Relaxed structures: Rb2TeSe2

One point defect at a time was put into Rb2TeSe2: Rb vacancy (7-fold site); Te vacancy; Se-on-Te antisite. The perfect cell has 30 atoms. Its lattice was held, and the atoms relaxed.

Rb2TeSe2 (Cc), relaxed in r2SCAN (VASP):
{"group": "Cc", "cell": {"a": 8.01, "b": 11.086, "c": 8.091, "beta": 90.0}, "sites": [["Rb", "4a", 0.0001, 0.0769, 0.9981], ["Rb", "4a", 0.4999, 0.1012, 0.6988], ["Se", "4a", 0.2443, 0.3388, 0.8353], ["Se", "4a", 0.2556, 0.1618, 0.3359], ["Te", "4a", 0.0001, 0.281, 0.6434]]}

Rb2TeSe2 (Cc), relaxed in PBEsol (VASP):
{"group": "Cc", "cell": {"a": 7.771, "b": 11.013, "c": 7.804, "beta": 90.0}, "sites": [["Rb", "4a", 0.0001, 0.4058, 0.1961], ["Rb", "4a", 0.0003, 0.0789, 0.9998], ["Se", "4a", 0.2483, 0.1677, 0.3429], ["Se", "4a", 0.2513, 0.3332, 0.8412], ["Te", "4a", 0.5, 0.226, 0.1313]]}

A neutral Rb vacancy (7-fold site) in Rb2TeSe2 (Cc), 30-atom cell, spin-polarized, relaxed in r2SCAN (VASP):
29
Lattice="-4.0049 5.5429 8.0911 -4.0049 -5.5429 8.0911 8.0097 0 8.0911" pbc="T T T"
Rb -0.039 0.849 4.038
Se 2.019 1.754 6.733
Se -2.012 -3.741 6.755
Se -1.965 1.841 6.767
Rb 0.013 -0.817 8.212
Te -4.033 -2.463 9.241
Te 0.017 3.065 9.375
Rb -0.028 -4.399 9.652
Rb 3.917 1.115 9.722
Rb -3.9 1.118 9.783
Se -1.961 3.873 10.74
Se 2.018 3.889 10.691
Se -2.099 -1.852 10.794
Se 2.072 -1.852 10.816
Se 5.951 -1.794 10.819
Te -0.027 -3.231 13.282
Te -4.028 2.499 13.379
Te 4.061 2.465 13.365
Rb 0.033 4.168 13.6
Rb -3.931 -1.074 13.717
Rb 3.927 -1.109 13.726
Se 1.921 -3.831 14.824
Se -2.111 1.837 14.937
Se 2.168 1.817 14.945
Rb 0.037 -0.787 15.976
Rb 3.952 4.715 16.178
Te 0 3.095 17.345
Se 2.014 -1.799 18.856
Rb 0.024 0.859 20.199

A neutral Rb vacancy (7-fold site) in Rb2TeSe2 (Cc), 30-atom cell, spin-polarized, relaxed in PBEsol (VASP) (doubtful):
29
Lattice="-3.8856 5.5067 7.8044 -3.8856 -5.5067 7.8044 7.7712 0 7.8044" pbc="T T T"
Rb -0.05 0.864 3.91
Se 1.913 1.837 6.534
Se -1.983 -3.647 6.556
Se -1.883 1.896 6.595
Rb 0.011 -0.813 7.929
Te -3.886 -2.487 8.842
Te 0.013 3.007 8.966
Rb 3.805 1.037 9.356
Rb -3.795 1.054 9.398
Se -1.977 3.763 10.418
Se 2.027 3.754 10.404
Se -1.948 -1.919 10.48
Se 1.934 -1.919 10.488
Se 5.825 -1.832 10.489
Te -0.013 -3.143 12.71
Te 3.908 2.494 12.801
Te -3.883 2.552 12.808
Rb 0.032 4.253 13.11
Rb -3.82 -1 13.218
Rb 3.804 -1.035 13.217
Se 1.924 -3.73 14.352
Se 1.998 1.846 14.433
Se -1.949 1.882 14.425
Rb 0.02 -0.817 15.435
Rb 3.837 4.67 15.604
Te -0.017 3.02 16.639
Rb -3.899 1.044 17.082
Se 1.91 -1.845 18.239
Rb 0.027 0.865 19.49

A neutral Te vacancy in Rb2TeSe2 (Cc), 30-atom cell, spin-polarized, relaxed in r2SCAN (VASP):
29
Lattice="-4.0049 5.5429 8.0911 -4.0049 -5.5429 8.0911 8.0097 0 8.0911" pbc="T T T"
Rb -0.092 0.974 4.07
Se -2.136 1.967 6.73
Se -1.888 -3.685 6.816
Se 2.039 1.87 6.795
Rb -0.015 -0.908 7.994
Rb -3.975 4.705 8.107
Te -3.905 -2.454 9.196
Rb -4.004 1.116 9.577
Rb 4.022 1.126 9.619
Se 5.955 -1.803 10.736
Se -1.972 -1.804 10.78
Se 1.981 -1.799 10.78
Se -2.287 3.726 11.312
Se 2.23 3.743 11.263
Rb -0.012 1.031 11.96
Te -3.86 2.372 13.107
Te 3.837 2.389 13.09
Te -0.011 -3.106 13.31
Rb -3.98 -1.146 13.698
Rb 3.99 -1.149 13.716
Rb -0.006 4.46 13.851
Se 1.968 -3.742 14.846
Se -2.046 1.748 14.803
Se 2.012 1.76 14.764
Rb -0.021 -0.877 16.219
Te -0.057 3.087 17.361
Rb -4.01 0.892 17.902
Se 2.11 -1.781 18.796
Rb 0.126 0.9 20.27

A neutral Te vacancy in Rb2TeSe2 (Cc), 30-atom cell, spin-polarized, relaxed in PBEsol (VASP) (doubtful):
29
Lattice="-3.8856 5.5067 7.8044 -3.8856 -5.5067 7.8044 7.7712 0 7.8044" pbc="T T T"
Rb -0.028 0.938 3.911
Se -2.014 1.934 6.493
Se 1.943 1.918 6.549
Se -1.942 -3.652 6.68
Rb -0.036 -0.889 7.74
Rb -3.839 4.603 7.818
Te -3.805 -2.532 8.778
Rb 3.875 1.06 9.246
Rb -3.87 1.026 9.258
Se 5.856 -1.85 10.415
Se 1.898 -1.818 10.435
Se -1.887 -1.861 10.46
Se -2.113 3.662 10.823
Se 2.068 3.727 10.812
Rb -0.02 1.018 11.588
Te 3.77 2.411 12.559
Te -3.777 2.49 12.622
Te -0.002 -3.024 12.733
Rb -3.887 -1.06 13.229
Rb 3.9 -1.084 13.202
Rb -0.019 4.505 13.349
Se 1.924 1.816 14.301
Se 1.972 -3.671 14.353
Se -1.947 1.825 14.377
Rb -0.043 -0.885 15.65
Te -0.036 3.013 16.66
Rb -3.879 0.861 17.218
Se 1.955 -1.845 18.207
Rb 0.097 0.888 19.547

A neutral Se-on-Te antisite in Rb2TeSe2 (Cc), 30-atom cell, relaxed in r2SCAN (VASP):
30
Lattice="-4.0049 5.5429 8.0911 -4.0049 -5.5429 8.0911 8.0097 0 8.0911" pbc="T T T"
Rb 0.003 0.867 4.031
Se -1.949 -3.749 6.749
Se -2.071 1.81 6.745
Se 2.063 1.794 6.749
Rb -0.006 -0.827 8.064
Te -4.015 -2.427 9.247
Se -0.007 3.193 9.441
Rb -4.002 1.119 9.693
Rb 4.002 1.121 9.688
Se -2.054 -1.796 10.804
Se 2.055 -1.791 10.784
Se 5.975 -1.791 10.806
Se 1.89 3.746 10.791
Se -1.899 3.752 10.793
Rb -0.004 0.879 12.069
Te 0.006 -3.129 13.28
Te -3.989 2.415 13.296
Te 3.983 2.412 13.284
Rb 4.002 -1.123 13.735
Rb -3.996 -1.139 13.825
Rb -0.002 4.424 13.768
Se 1.963 -3.756 14.846
Se 2.032 1.773 14.843
Se -2.037 1.782 14.854
Rb -0.003 -0.872 16.148
Rb 4.013 4.68 16.152
Te 0.016 3.111 17.334
Rb -4.004 1.086 17.775
Se 2.043 -1.787 18.901
Rb -0.002 0.852 20.205

A neutral Se-on-Te antisite in Rb2TeSe2 (Cc), 30-atom cell, relaxed in PBEsol (VASP):
30
Lattice="-3.8856 5.5067 7.8044 -3.8856 -5.5067 7.8044 7.7712 0 7.8044" pbc="T T T"
Rb -0.003 0.886 3.903
Se -1.947 -3.661 6.558
Se 1.949 1.847 6.551
Se -1.952 1.87 6.557
Rb -0.005 -0.832 7.792
Te -3.901 -2.484 8.827
Se -0.01 3.111 9.054
Rb -3.884 1.033 9.325
Rb 3.879 1.036 9.32
Se 1.947 -1.835 10.445
Se -1.913 3.676 10.443
Se 1.895 3.665 10.447
Se 5.867 -1.852 10.479
Se -1.942 -1.847 10.476
Rb -0.007 0.878 11.66
Te -0.004 -3.041 12.719
Te -3.873 2.468 12.738
Te 3.879 2.451 12.73
Rb 3.886 -1.047 13.226
Rb -3.877 -1.063 13.324
Rb -0.005 4.473 13.253
Se 1.961 -3.669 14.372
Se -1.913 1.839 14.381
Se 1.917 1.816 14.359
Rb -0.003 -0.889 15.585
Rb 3.885 4.628 15.585
Te 0.021 3.017 16.624
Rb -3.883 1.018 17.125
Se 1.921 -1.843 18.28
Rb 0.001 0.871 19.498
